Relaxed structures from a DFT study of the Mo vacancy on bcc Mo(321)

They can include metastable forms and reference structures, such as a clean host or a free molecule. Learned potentials proposed many of the starting structures, and made any amorphous part.

A slab (Mo71), relaxed in r2SCAN with the first 30 atoms held:
71
Lattice="9.0955 -6.8065 0 7.2764 6.8065 0 0 0 24" pbc="T T F"
Mo 0.91 0.486 6.5
Mo 3.638 0.486 6.5
Mo 6.367 0.486 6.5
Mo 9.096 0.486 6.5
Mo 11.824 0.486 6.5
Mo 14.553 0.486 6.5
Mo 6.367 -3.889 7.342
Mo 9.096 -3.889 7.342
Mo 11.824 -3.889 7.342
Mo 5.457 2.917 7.342
Mo 8.186 2.917 7.342
Mo 10.915 2.917 7.342
Mo 2.729 -1.459 8.184
Mo 5.457 -1.459 8.184
Mo 8.186 -1.459 8.184
Mo 10.915 -1.459 8.184
Mo 13.643 -1.459 8.184
Mo 7.276 5.348 8.184
Mo 8.186 -5.834 9.026
Mo 1.819 0.972 9.026
Mo 4.548 0.972 9.026
Mo 7.276 0.972 9.026
Mo 10.005 0.972 9.026
Mo 12.734 0.972 9.026
Mo 4.548 -3.403 9.868
Mo 7.277 -3.403 9.868
Mo 10.005 -3.403 9.868
Mo 3.638 3.403 9.868
Mo 6.367 3.403 9.868
Mo 9.096 3.403 9.868
Mo 3.629 -0.971 10.697
Mo 6.362 -0.97 10.687
Mo 9.094 -0.974 10.69
Mo 11.825 -0.97 10.687
Mo 14.559 -0.971 10.72
Mo 8.184 5.836 10.704
Mo 9.13 -5.345 11.572
Mo 2.769 1.463 11.559
Mo 5.495 1.466 11.56
Mo 8.221 1.471 11.572
Mo 10.944 1.473 11.573
Mo 13.68 1.462 11.567
Mo 5.496 -2.911 12.412
Mo 8.208 -2.908 12.412
Mo 10.94 -2.921 12.42
Mo 4.585 3.901 12.432
Mo 7.321 3.905 12.43
Mo 10.041 3.914 12.41
Mo 4.587 -0.489 13.231
Mo 10.044 -0.492 13.241
Mo 12.754 -0.48 13.247
Mo 1.823 -0.465 13.281
Mo 7.311 -0.479 13.252
Mo 15.505 -0.471 13.295
Mo 7.287 -4.889 14.061
Mo 10.021 -4.841 14.054
Mo 3.646 1.932 14.111
Mo 6.353 1.935 14.111
Mo 9.089 1.966 14.12
Mo 11.814 1.955 14.104
Mo 6.307 -2.45 14.825
Mo 11.769 -2.45 14.83
Mo 3.603 -2.42 14.81
Mo 9.053 -2.45 14.813
Mo 8.148 4.33 14.789
Mo 5.41 4.374 14.793
Mo 10.886 -0.055 15.542
Mo 2.788 -0.014 15.541
Mo 5.43 -0.04 15.547
Mo 13.543 -0.02 15.518
Mo 8.161 -0.053 15.559

A slab (Mo71), relaxed in r2SCAN with the first 30 atoms held:
71
Lattice="9.0955 -6.8065 0 7.2764 6.8065 0 0 0 24" pbc="T T F"
Mo 0.91 0.486 6.5
Mo 3.638 0.486 6.5
Mo 6.367 0.486 6.5
Mo 9.096 0.486 6.5
Mo 11.824 0.486 6.5
Mo 14.553 0.486 6.5
Mo 6.367 -3.889 7.342
Mo 9.096 -3.889 7.342
Mo 11.824 -3.889 7.342
Mo 5.457 2.917 7.342
Mo 8.186 2.917 7.342
Mo 10.915 2.917 7.342
Mo 2.729 -1.459 8.184
Mo 5.457 -1.459 8.184
Mo 8.186 -1.459 8.184
Mo 10.915 -1.459 8.184
Mo 13.643 -1.459 8.184
Mo 7.276 5.348 8.184
Mo 8.186 -5.834 9.026
Mo 1.819 0.972 9.026
Mo 4.548 0.972 9.026
Mo 7.276 0.972 9.026
Mo 10.005 0.972 9.026
Mo 12.734 0.972 9.026
Mo 4.548 -3.403 9.868
Mo 7.277 -3.403 9.868
Mo 10.005 -3.403 9.868
Mo 3.638 3.403 9.868
Mo 6.367 3.403 9.868
Mo 9.096 3.403 9.868
Mo 3.629 -0.971 10.694
Mo 6.36 -0.972 10.694
Mo 9.086 -0.979 10.694
Mo 11.817 -0.975 10.688
Mo 14.547 -0.977 10.687
Mo 8.18 5.836 10.695
Mo 9.132 -5.339 11.564
Mo 2.766 1.468 11.557
Mo 5.496 1.465 11.569
Mo 8.213 1.469 11.568
Mo 10.938 1.463 11.575
Mo 13.668 1.469 11.561
Mo 5.492 -2.903 12.414
Mo 8.246 -2.915 12.446
Mo 10.921 -2.901 12.429
Mo 4.582 3.9 12.405
Mo 7.303 3.905 12.428
Mo 10.048 3.899 12.414
Mo 4.583 -0.463 13.249
Mo 7.335 -0.507 13.243
Mo 12.759 -0.492 13.236
Mo 15.483 -0.485 13.236
Mo 1.847 -0.473 13.255
Mo 10.038 -0.499 13.262
Mo 7.257 -4.856 14.038
Mo 9.996 -4.887 14.05
Mo 11.805 1.925 14.118
Mo 3.616 1.964 14.107
Mo 6.356 1.955 14.122
Mo 9.069 1.959 14.121
Mo 6.306 -2.456 14.77
Mo 3.608 -2.429 14.802
Mo 11.829 -2.44 14.797
Mo 5.374 4.387 14.83
Mo 8.137 4.381 14.826
Mo 5.419 -0.01 15.54
Mo 8.162 0.019 15.487
Mo 10.903 -0.018 15.522
Mo 13.622 -0.008 15.546
Mo 16.323 -0.023 15.53
Mo 2.732 -0.031 15.565

A slab (Mo71), relaxed in r2SCAN with the first 30 atoms held:
71
Lattice="9.0955 -6.8065 0 7.2764 6.8065 0 0 0 24" pbc="T T F"
Mo 0.91 0.486 6.5
Mo 3.638 0.486 6.5
Mo 6.367 0.486 6.5
Mo 9.096 0.486 6.5
Mo 11.824 0.486 6.5
Mo 14.553 0.486 6.5
Mo 6.367 -3.889 7.342
Mo 9.096 -3.889 7.342
Mo 11.824 -3.889 7.342
Mo 5.457 2.917 7.342
Mo 8.186 2.917 7.342
Mo 10.915 2.917 7.342
Mo 2.729 -1.459 8.184
Mo 5.457 -1.459 8.184
Mo 8.186 -1.459 8.184
Mo 10.915 -1.459 8.184
Mo 13.643 -1.459 8.184
Mo 7.276 5.348 8.184
Mo 8.186 -5.834 9.026
Mo 1.819 0.972 9.026
Mo 4.548 0.972 9.026
Mo 7.276 0.972 9.026
Mo 10.005 0.972 9.026
Mo 12.734 0.972 9.026
Mo 4.548 -3.403 9.868
Mo 7.277 -3.403 9.868
Mo 10.005 -3.403 9.868
Mo 3.638 3.403 9.868
Mo 6.367 3.403 9.868
Mo 9.096 3.403 9.868
Mo 3.633 -0.971 10.687
Mo 6.367 -0.972 10.698
Mo 9.09 -0.973 10.69
Mo 11.813 -0.983 10.696
Mo 14.538 -0.98 10.684
Mo 8.179 5.835 10.689
Mo 13.674 1.469 11.55
Mo 9.133 -5.322 11.553
Mo 2.746 1.47 11.564
Mo 5.497 1.468 11.566
Mo 8.222 1.476 11.578
Mo 10.951 1.462 11.57
Mo 5.484 -2.904 12.408
Mo 8.232 -2.926 12.418
Mo 10.945 -2.928 12.434
Mo 4.579 3.886 12.414
Mo 7.307 3.902 12.433
Mo 10.035 3.913 12.43
Mo 4.577 -0.471 13.235
Mo 10.035 -0.492 13.244
Mo 12.759 -0.509 13.244
Mo 15.493 -0.459 13.189
Mo 1.856 -0.441 13.249
Mo 7.317 -0.484 13.25
Mo 7.251 -4.854 14.078
Mo 6.363 1.933 14.121
Mo 11.831 1.946 14.093
Mo 3.637 1.965 14.096
Mo 9.107 1.953 14.126
Mo 6.319 -2.453 14.811
Mo 9.033 -2.464 14.803
Mo 3.593 -2.414 14.804
Mo 11.785 -2.444 14.816
Mo 5.426 4.382 14.836
Mo 8.089 4.416 14.832
Mo 9.033 -6.74 15.398
Mo 13.629 -0.06 15.538
Mo 2.708 0.016 15.511
Mo 5.425 -0.039 15.538
Mo 10.9 -0.036 15.546
Mo 8.208 -0.092 15.557
